Relaxed surfaces of AlO2H (C2/m)

Miller indices refer to the conventional cell with roughly a = 14.2 Å, b = 2.9 Å, c = 9.6 Å, beta = 110.6°. A slab's termination, or an adsorbate's site, needn't be the most stable one. Unless it was free, the lattice is the bulk crystal's, which may come from another functional.

A (20-1) slab (12 Al, 12 H and 24 O atoms), relaxed in r2SCAN:
48
Lattice="2.8531 0 0 1.4266 9.8337 0 0 0 26.4127" pbc="T T F"
H 2.853 6.863 6.967
H 2.853 0.354 7.171
O 1.427 4.575 7.307
H 1.427 5.446 7.716
O 2.853 7.5 7.682
O 2.853 0.049 8.079
O 1.427 2.337 8.101
Al 2.853 3.511 8.084
Al 1.427 8.091 8.757
Al 1.427 0.897 9.245
O 2.853 4.308 9.671
O 2.853 8.797 9.803
O 1.427 6.698 10.033
O 2.853 1.35 10.273
Al 1.427 4.756 10.68
Al 2.853 7.4 11.057
O 1.427 3.287 11.846
O 2.853 5.621 11.79
H 1.427 0.051 11.868
Al 2.853 2.103 11.934
O 1.427 7.997 12.156
O 1.427 0.811 12.459
H 2.853 5.422 12.73
H 1.427 8.607 12.931
H 1.427 4.102 13.482
H 2.853 7.286 13.683
O 2.853 2.064 13.954
O 1.427 4.712 14.257
Al 1.427 0.772 14.478
H 2.853 2.823 14.544
O 2.853 7.087 14.623
O 1.427 9.421 14.566
Al 2.853 5.308 15.356
Al 1.427 7.952 15.733
O 1.427 1.524 16.14
O 1.427 6.01 16.38
O 2.853 3.911 16.61
O 2.853 8.401 16.742
Al 2.853 1.978 17.168
Al 1.427 4.617 17.656
O 2.853 0.538 18.311
O 1.427 2.826 18.334
Al 2.853 9.198 18.329
O 2.853 5.208 18.731
H 1.427 7.263 18.697
O 1.427 8.134 19.106
H 1.427 2.52 19.242
H 2.853 5.845 19.446

A (201) slab (18 Al, 18 H and 36 O atoms), relaxed in r2SCAN:
72
Lattice="2.8531 0 0 -1.4266 13.6348 0 0 0 29.7738" pbc="T T F"
H 1.427 11.434 6.826
O 1.427 11.439 7.783
O 1.427 2.329 7.931
H 1.427 3.286 7.886
O 1.427 0.126 8.613
Al 0 1.301 8.664
Al 0 12.014 8.914
O 0 6.969 9.175
O 0 4.615 9.442
Al 1.427 5.881 9.527
H 0 3.692 9.781
O 1.427 11.726 10.078
H 1.427 9.794 10.215
O 0 1.946 10.361
O 1.427 8.95 10.702
Al 0 7.737 10.86
O 1.427 6.496 11.265
Al 1.427 1.707 11.527
H 1.427 4.401 11.655
O 0 13.528 11.668
H 0 10.273 11.773
Al 1.427 12.415 11.807
O 1.427 3.588 12.175
O 0 11.092 12.278
O 0 7.873 12.791
O 0 1.775 12.91
H 0 8.723 13.24
Al 1.427 6.571 13.308
H 0 0.972 13.445
O 0 5.466 13.445
Al 0 3.665 13.587
O 1.427 12.415 13.852
Al 0 11.194 14.184
O 1.427 9.976 14.393
O 1.427 3.382 14.734
H 1.427 9.046 14.731
H 1.427 1.643 15.043
O 1.427 7.307 15.04
O 1.427 0.713 15.381
Al 1.427 13.13 15.59
O 0 11.909 15.922
Al 0 7.024 16.186
O 0 5.223 16.329
H 0 9.717 16.329
H 0 1.966 16.534
Al 1.427 4.118 16.466
O 0 8.914 16.863
O 0 2.815 16.983
O 1.427 13.232 17.496
O 1.427 7.101 17.599
H 0 0.416 18.001
Al 0 11.908 17.967
H 1.427 6.288 18.119
O 1.427 10.796 18.106
Al 1.427 8.982 18.246
O 1.427 4.192 18.509
Al 0 2.952 18.914
O 1.427 1.739 19.072
O 0 8.743 19.413
H 1.427 0.895 19.559
O 0 12.597 19.696
H 0 6.997 19.993
Al 1.427 4.808 20.247
O 0 6.074 20.331
O 0 3.72 20.599
Al 1.427 12.31 20.86
Al 0 9.388 21.11
O 1.427 10.563 21.161
O 1.427 8.36 21.843
H 1.427 7.402 21.888
O 0 12.885 21.991
H 0 12.89 22.948

A (001) slab (12 Al, 12 H and 24 O atoms), relaxed in r2SCAN with the first 29 atoms held:
48
Lattice="2.8531 0 0 -1.4266 7.1112 0 0 0 32.7814" pbc="T T F"
O 0 3.112 11.268
O 1.427 0.87 11.572
O 1.427 5.537 11.558
H 0 2.85 12.197
Al 0 0.109 12.381
H 1.427 4.405 12.952
O 0 6.566 13.625
O 1.427 3.964 13.835
H 0 5.626 13.824
O 0 1.498 13.941
Al 0 3.172 14.795
Al 1.427 0.803 14.984
O 1.427 2.477 15.838
O 0 0.011 15.944
H 0 5.46 15.954
O 0 4.52 16.154
H 1.427 6.681 16.827
Al 1.427 3.866 17.398
H 1.427 1.126 17.582
O 0 3.105 18.206
O 1.427 5.549 18.221
O 1.427 0.863 18.511
Al 0 6.109 19.263
Al 0 1.841 19.511
O 1.427 7.087 20.262
O 1.427 2.401 20.552
O 0 4.845 20.567
H 1.427 6.825 21.191
Al 1.427 4.084 21.376
H 1.427 0.996 6.525
O 1.427 0.285 7.165
Al 0 0.01 8.429
H 1.427 4.101 8.569
O 0 6.183 9.144
O 0 1.567 9.278
O 1.427 3.967 9.517
Al 1.427 2.138 10.273
Al 0 4.97 10.506
H 1.427 1.397 22.011
O 0 3.454 22.65
O 1.427 5.493 22.847
O 1.427 0.955 22.902
H 0 2.538 22.942
Al 1.427 7.088 23.731
Al 0 4.823 23.964
O 0 6.531 24.728
O 1.427 4.075 24.939
H 1.427 4.248 25.881

A (112) slab (30 Al, 30 H and 60 O atoms), relaxed in r2SCAN with the first 42 atoms held:
120
Lattice="7.2529 0 0 -1.9525 10.9309 0 0 0 25.5149" pbc="T T F"
Al 2.373 0.454 10.73
H 3.355 2.756 10.791
O 4.728 4.774 10.752
Al 1.629 6.073 10.893
H -0.777 7.146 11.047
O 5.554 7.415 11.009
O -0.409 9.796 11.199
O 1.133 1.669 11.267
O 2.03 4.342 11.564
O 3.271 6.589 11.649
O 4.167 9.262 11.946
O 5.71 1.135 12.014
O -0.254 3.515 12.204
H 6.077 3.785 12.166
Al 3.671 4.858 12.32
H 1.945 8.175 12.422
O 0.572 6.156 12.461
Al 2.928 10.477 12.483
O 3.051 0.373 12.608
H 4.599 2.409 12.623
Al 0.107 1.624 12.754
Al 4.633 7.717 12.761
H 0.14 6.932 12.892
O 1.688 8.968 12.907
Al -0.141 9.795 13.032
H 2.794 1.166 13.093
O 4.167 3.185 13.054
Al 1.068 4.483 13.195
H 5.915 5.556 13.349
O 4.993 5.826 13.311
O -0.971 8.206 13.501
O 0.572 0.079 13.569
O 1.468 2.753 13.865
O 2.71 4.999 13.951
O 3.606 7.673 14.248
O 3.196 10.476 14.316
O 6.438 1.926 14.506
H 5.516 2.195 14.467
Al 3.11 3.268 14.622
H 1.384 6.585 14.724
O 0.011 4.567 14.763
Al 2.367 8.887 14.785
H 0.781 6.633 6.535
O 3.446 7.723 6.944
O 6.872 1.301 7.261
H 4.168 4.036 7.395
O -0.31 4.331 7.448
O 1.059 6.526 7.445
O 4.364 3.124 7.636
H 5.201 0.777 7.679
Al 4.865 8.022 7.806
O -1.239 9.331 7.8
Al 6.252 2.814 7.851
O 1.372 9.228 7.924
H 0.362 9.254 7.889
H 5.874 5.673 7.992
H 1.728 10.135 8.033
Al 0.453 0.113 8.217
Al 1.149 4.913 8.27
Al 2.281 7.629 8.281
O 4.529 0.809 8.392
O 5.427 6.398 8.5
Al 3.113 2.066 8.561
O 2.018 0.65 8.882
O 1.806 3.312 8.87
O 2.617 5.915 9.202
O 3.951 8.22 9.397
O 6.317 2.638 9.665
O 4.769 10.804 9.681
H -0.611 5.377 9.859
O 0.301 5.069 9.951
Al 4.232 6.433 9.983
O 1.187 7.663 10.077
Al 5.446 1.054 10.154
H 2.388 9.717 10.152
O 3.658 1.973 10.329
H 5.098 4.001 10.284
Al 0.691 3.201 10.442
H 0.694 8.432 10.411
Al 5.159 9.285 10.512
O 2.22 10.532 10.643
O 0.567 9.74 14.871
Al 6.833 0.056 15.003
H 4.045 0.91 15.104
Al 4.048 6.141 15.073
H -0.359 5.34 15.231
O 1.081 7.368 15.186
O 3.552 1.678 15.438
Al -0.707 8.287 15.361
H 0.399 10.555 15.363
Al 0.507 2.908 15.532
O 4.439 4.272 15.564
H 5.35 3.964 15.656
O 5.675 6.704 15.85
O 5.271 9.468 15.834
O 0.789 1.121 16.117
O 2.122 3.426 16.313
O 2.933 6.029 16.645
O 2.722 8.692 16.633
O 6.565 2.943 17.015
Al 1.626 7.275 16.954
O 0.21 8.533 17.123
Al 2.459 1.712 17.234
Al 3.59 4.428 17.245
Al 4.286 9.229 17.298
H 6.118 3.668 17.523
H 1.058 10.137 17.482
O 3.367 0.113 17.591
H 4.377 0.087 17.626
O 5.979 0.011 17.715
Al -0.125 1.319 17.709
Al 5.74 6.527 17.664
H -0.462 8.564 17.836
O 0.375 6.217 17.878
O 3.68 2.815 18.07
O 5.049 5.01 18.067
H 0.571 5.305 18.12
O 5.12 8.041 18.254
O 1.293 1.618 18.571
H 3.958 2.708 18.98

A (310) slab (30 Al, 30 H and 60 O atoms), relaxed in r2SCAN with the first 44 atoms held:
120
Lattice="8.2997 0 0 -2.6871 9.1387 0 0 0 26.243" pbc="T T F"
Al 0.093 1.948 11.123
O -1.339 7.848 11.308
O 4.132 7.84 11.268
H 1.7 7.19 11.356
O 1.475 8.128 11.387
O 5.344 5.691 11.623
H -0.368 6.372 11.636
O 2.858 5.35 11.733
O 0.01 5.463 11.704
H 6.291 3.297 11.772
O 4.132 3.243 12.133
O 1.283 3.356 12.103
H 6.15 5.409 12.065
H 4.51 2.334 12.201
O 7.097 3.015 12.214
O 2.666 0.578 12.45
O 5.48 0.858 12.529
H 2.441 1.516 12.481
O 0.01 0.866 12.569
Al 4.048 6.758 12.714
Al -1.595 8.606 12.979
Al 2.718 4.044 13.104
Al -0.047 4.23 13.139
Al 1.578 8.807 13.264
Al 6.922 1.515 13.529
O 2.66 7.408 13.674
O 5.49 7.416 13.714
H 0.229 6.758 13.762
O 0.004 7.695 13.793
O 3.873 5.259 14.029
H 6.46 5.94 14.042
O 1.387 4.917 14.139
O -1.462 5.03 14.109
H 4.82 2.865 14.178
O 2.661 2.811 14.539
O -0.188 2.923 14.509
H 4.678 4.976 14.471
H 3.038 1.901 14.607
O 5.626 2.582 14.62
O 1.195 0.145 14.856
O 4.009 0.425 14.935
H 0.97 1.083 14.887
O 6.838 0.433 14.975
Al 2.577 6.326 15.12
H 7.137 3.581 6.846
H 5.404 2.112 7.132
O 4.357 4.612 7.237
H 0.748 4.446 7.28
O 1.648 4.082 7.381
O -1.111 4.241 7.539
O 5.531 1.263 7.576
O 2.669 1.412 7.799
O 0.174 1.532 7.833
Al 5.7 4.869 8.313
Al 3.01 4.975 8.277
Al 1.33 0.242 8.428
Al 4.06 0.511 8.407
Al 7.068 0.654 8.506
Al 1.542 2.665 8.524
H -0.883 6.614 8.797
O 5.502 8.375 8.777
O 0.106 8.356 8.91
O 2.856 8.58 9.008
H 1.022 6.655 9.056
H 2.956 7.616 9.069
H -0.438 3.768 9.175
O -1.591 6.108 9.204
O 1.639 5.943 9.286
O 4.285 5.831 9.399
O 2.769 3.732 9.667
H 5.959 2.799 9.83
O 0.281 3.451 9.77
O 5.54 3.678 9.761
O 1.436 1.174 10.098
O 4.112 1.096 10.153
O 6.898 1.317 10.169
H 3.835 2.023 10.241
Al 5.497 7.142 10.197
Al 4.192 4.504 10.71
Al 1.399 4.697 10.696
Al -0.075 8.988 10.687
Al 5.765 0.097 10.918
Al 5.205 8.176 15.325
Al 1.271 3.577 15.547
Al 6.778 3.769 15.533
Al 0.058 8.424 15.556
Al 5.473 1.131 16.046
H -1.165 6.251 16.002
O 4.072 6.956 16.074
O 1.235 7.1 16.145
O -1.441 7.177 16.09
H 5.011 5.475 16.413
O 5.43 4.595 16.482
O 2.39 4.822 16.473
O -0.099 4.542 16.575
O 6.684 2.442 16.844
O 4.261 2.165 17.039
O 1.031 2.33 16.957
H 3.109 4.506 17.068
H 8.014 0.658 17.174
H 1.648 1.618 17.187
O 5.427 8.832 17.235
O -0.123 9.057 17.333
H 3.553 1.659 17.446
O 2.781 9.037 17.466
Al 1.128 5.608 17.719
Al 3.902 7.62 17.737
Al -1.39 7.763 17.836
Al 1.341 8.032 17.815
Al 5.269 3.404 17.93
Al -0.34 3.298 17.966
O 2.496 6.741 18.41
O 0.001 6.861 18.444
O 3.781 4.033 18.703
O 5.439 7.011 18.667
O 1.022 4.192 18.862
O 6.612 3.662 19.006
H 1.922 3.828 18.963
H 5.566 6.162 19.111
H 3.833 4.693 19.397

A (113) slab (36 Al, 36 H and 72 O atoms), relaxed in r2SCAN with the first 52 atoms held:
144
Lattice="7.2529 0 0 -1.3913 12.7304 0 0 0 25.8241" pbc="T T F"
O 1.133 1.703 10.903
O 1.133 7.88 10.913
O 4.728 4.85 10.958
O 4.728 11.028 10.968
H 2.506 9.872 11.239
Al 1.629 6.102 11.332
O 5.71 1.042 11.542
H 0.701 8.565 11.477
Al 5.194 9.361 11.489
O 2.03 4.278 11.679
H -0.777 7.129 11.678
O 5.554 7.401 11.689
Al 3.489 12.125 11.715
O 2.249 10.565 11.86
O 3.051 0.186 11.988
Al 0.42 11.356 12.132
O -0.254 3.349 12.159
H 6.077 3.622 12.17
O 3.271 6.472 12.169
O -0.409 9.708 12.306
Al 0.107 1.39 12.358
H 4.599 2.185 12.371
Al 3.671 4.649 12.516
H 2.794 0.878 12.609
O 4.167 2.871 12.935
O 0.572 5.9 12.889
O 4.167 9.048 12.944
O -0.819 12.453 12.88
H 1.945 7.893 13.216
Al 1.068 4.122 13.309
H 0.14 6.586 13.453
Al 4.633 7.381 13.466
O 3.757 11.793 13.518
O 1.468 2.299 13.655
H 5.915 5.15 13.654
O 4.993 5.422 13.665
Al 2.928 10.146 13.692
O 1.688 8.585 13.836
O 1.098 10.936 13.964
O 6.438 1.37 14.136
H 5.516 1.642 14.146
O 2.71 4.493 14.146
Al -0.141 9.376 14.109
H 4.038 0.206 14.347
O 6.282 7.729 14.283
Al 5.407 12.141 14.335
Al 3.11 2.669 14.492
H 0.841 11.629 14.585
O 3.606 0.891 14.911
O 0.011 3.921 14.866
O 3.606 7.068 14.921
O 5.873 10.474 14.856
H 2.471 11.325 5.601
O 2.095 11.035 6.429
O -0.207 2.123 6.918
H 0.228 11.464 7.158
H 0.592 7.499 7.334
H 4.719 1.021 7.393
O -0.619 11.759 7.518
O -0.487 4.971 7.649
Al 2.865 10.076 7.615
O 4.225 3.966 7.691
H 4.081 4.918 7.71
O 3.206 8.34 7.721
Al 0.501 0.803 7.759
Al 6.094 3.34 7.752
O 4.653 1.738 8.026
O 0.83 7.212 8.216
O 4.434 10.436 8.306
O 2.101 1.202 8.422
Al 3.063 2.729 8.442
H 5.733 6.219 8.384
Al 0.927 5.413 8.57
Al 4.699 8.639 8.709
O 1.7 3.809 8.901
O 5.197 6.86 8.926
O 1.649 9.849 8.938
O 6.647 0.301 9.057
Al 2.134 8.048 9.275
H 3.041 11.894 9.278
H 1.116 10.524 9.436
Al 5.738 11.331 9.383
O 6.289 3.002 9.566
O 6.134 9.336 9.65
O 2.518 6.25 9.689
H -0.269 8.883 9.672
Al 5.429 1.382 9.77
O 2.773 12.576 9.902
O 3.644 2.267 10.148
Al 2.366 0.588 10.153
O 3.769 8.43 10.249
H 5.055 4.155 10.345
O 0.219 5.316 10.295
O 0.139 11.685 10.286
Al 0.667 3.362 10.393
H 6.527 5.448 10.451
Al 4.198 6.612 10.505
H 3.338 2.821 10.875
H 1.401 5.95 14.949
Al 0.541 2.16 15.319
H 5.465 3.324 15.373
Al 4.072 5.409 15.431
O 4.52 3.455 15.529
H -0.316 4.616 15.479
O 3.209 9.817 15.538
O 0.97 0.341 15.575
O 1.095 6.504 15.676
Al 2.373 8.183 15.671
O 0.575 8.926 15.922
O 2.221 2.521 16.135
Al -0.69 7.389 16.054
O 4.467 12.165 16.174
H 3.617 12.619 16.152
O 5.703 5.77 16.258
Al 4.863 10.171 16.441
H 2.232 10.977 16.388
Al 2.605 0.723 16.549
H 0.306 9.607 16.546
O 5.345 8.47 16.767
O 6.795 1.911 16.898
O 3.039 4.962 16.924
O 1.699 11.653 16.886
Al 0.04 0.132 17.116
Al 3.812 3.358 17.254
H 6.259 2.552 17.441
Al 1.676 6.042 17.382
O 2.638 7.569 17.402
O -1.086 11.065 17.518
O 3.909 1.559 17.608
O 0.087 7.033 17.799
O 1.533 0.431 18.103
H 0.658 3.853 18.114
O 0.514 4.805 18.133
Al 5.898 5.432 18.072
Al 4.238 7.969 18.065
O 5.226 3.8 18.175
Al 0.483 11.425 18.209
O 3.967 9.743 18.306
H 0.02 7.75 18.431
H 4.147 1.272 18.49
H 3.12 10.038 18.666
O 4.946 6.648 18.906
O 1.253 10.467 19.395
H 0.877 10.176 20.223

A (31-2) slab (30 Al, 30 H and 60 O atoms), relaxed in r2SCAN with the first 46 atoms held:
120
Lattice="8.2997 0 0 2.6702 9.5711 0 0 0 26.1759" pbc="T T F"
Al 4.265 0.994 10.863
H 3.038 3.6 10.901
O 2.401 7.047 11.011
O 5.367 6.89 11.195
O 8.216 6.808 11.278
Al 9.406 8.519 11.418
H 3.207 7.025 11.535
H 0.97 3.034 11.555
O 2.691 0.3 11.879
O 4.009 2.489 11.927
O 8.018 9.562 11.921
O 8.177 0.018 11.952
O 1.195 2.207 11.999
O 6.838 2.516 11.957
H 3.349 5.053 12.343
H 5.586 9.044 12.324
Al 5.45 3.56 12.461
O 6.64 5.27 12.6
O 9.489 5.188 12.683
O 4.155 5.031 12.868
Al 7.921 1.513 13.016
H 3.518 8.478 12.977
Al 8.075 6.368 13.12
Al 5.31 6.546 13.056
Al 2.794 1.83 13.16
H 1.567 4.436 13.199
O 9.23 7.883 13.308
O 3.896 7.726 13.493
O 6.744 7.644 13.575
Al 7.934 9.354 13.715
H 10.036 7.861 13.832
H 7.799 3.869 13.852
O 3.876 0.827 14.219
O 6.706 0.854 14.249
O 1.22 1.136 14.177
O 2.538 3.325 14.224
O 8.023 3.043 14.296
O 5.367 3.352 14.255
H 1.445 0.309 14.621
H 1.878 5.889 14.641
Al 3.979 4.395 14.758
O 5.169 6.106 14.898
O 8.018 6.024 14.98
O 2.684 5.867 15.165
Al 6.45 2.349 15.313
H 10.346 9.314 15.274
H 4.451 0.405 6.647
O 7.228 0.968 7.333
O 1.814 0.911 7.386
H 3.7 2.912 7.44
O 4.466 0.072 7.55
Al 8.683 1.796 7.848
O 1.072 3.657 7.864
H 5.953 3.588 8.008
O 3.914 3.698 7.953
H 4.457 6.312 8.137
O 3.51 6.31 8.317
O 6.854 3.528 8.359
Al 2.795 0.066 8.512
Al 6.083 0.396 8.481
Al 2.531 4.642 8.48
Al 8.141 4.766 8.586
H 7.216 7.022 8.779
O 6.865 6.124 8.873
O 9.578 5.921 8.975
Al 2.642 7.632 9.227
H 2.677 2.309 9.342
O 9.525 8.67 9.506
O 4.049 8.761 9.554
O 5.557 1.578 9.704
O 8.373 1.732 9.661
O 6.709 8.963 9.736
O 2.75 1.453 9.776
H 4.834 4.167 9.977
Al 6.91 2.725 10.146
O 2.605 4.329 10.373
O 8.082 4.403 10.386
H 6.657 8.249 10.373
O 5.583 4.21 10.583
H 4.945 7.56 10.611
Al 1.106 0.703 10.72
Al 9.507 5.504 10.833
Al 6.74 5.697 10.758
Al 3.877 7.41 15.343
Al 6.645 7.216 15.418
Al 1.308 2.64 15.456
H 8.44 5.354 15.565
O 7.801 8.704 15.593
H 6.727 4.665 15.803
O 5.303 8.511 15.79
O 2.48 8.585 15.803
Al 3.804 0.617 16.03
H 8.551 8.747 16.199
O 7.964 1.889 16.4
O 6.676 3.951 16.44
O 2.341 1.61 16.515
O 5.157 1.764 16.472
O 9.336 4.153 16.622
O 3.859 4.244 16.67
H 8.037 1.033 16.834
Al 2.443 5.282 16.949
O 3.807 6.993 17.201
O 6.519 6.79 17.302
H 6.169 5.892 17.397
Al 5.243 8.148 17.59
Al 4.632 2.947 17.695
Al 7.919 3.277 17.664
Al 2.554 8.272 17.696
O 6.53 9.386 17.817
O 9.875 6.604 17.859
H 8.928 6.602 18.039
O 9.471 9.216 18.223
H 7.432 9.326 18.167
Al 2.031 1.547 18.327
O 4.013 9.257 18.312
O 6.248 3.271 18.626
H 7.014 0.431 18.736
O 3.487 2.375 18.843
O 8.901 2.431 18.79
H 6.264 2.938 19.529

A (100) slab (12 Al, 12 H and 24 O atoms), relaxed in r2SCAN with the first 24 atoms held:
48
Lattice="2.8531 0 0 0 9.5255 0 0 0 28.9215" pbc="T T F"
O 0 1.619 11.347
O 1.427 8.698 11.455
H 0 3.308 11.957
O 0 4.287 12.083
Al 1.427 0.82 12.219
Al 1.427 5.454 12.515
O 0 6.668 12.827
O 0 0.198 13.471
H 0 8.76 13.529
O 1.427 2.144 13.733
H 1.427 3.107 13.675
O 1.427 5.199 14.377
Al 0 6.413 14.689
Al 0 1.522 14.986
O 1.427 7.58 15.121
H 1.427 8.559 15.247
O 0 3.169 15.749
O 1.427 0.723 15.857
Al 1.427 4.184 16.202
O 0 5.573 16.41
H 0 8.137 16.687
H 0 6.071 17.232
O 0 8.635 17.509
Al 1.427 0.499 17.717
H 0 9.404 6.266
O 0 8.854 7.049
Al 1.427 8.781 8.327
O 1.427 0.957 8.897
O 0 7.998 9.207
O 1.427 3.206 9.518
Al 0 1.927 9.557
H 1.427 5.896 9.888
H 1.427 3.881 10.201
O 1.427 6.291 10.765
Al 0 7.686 11.003
O 0 1.522 18.141
O 1.427 4.002 18.053
H 1.427 5.703 18.805
Al 0 3.118 18.871
O 1.427 6.678 18.875
Al 0 7.826 19.275
O 1.427 9.099 19.494
O 1.427 2.928 20.133
H 1.427 2.142 20.683
O 0 7.781 21.149
Al 1.427 8.89 21.306
O 0 0.47 21.982
H 0 1.327 22.413
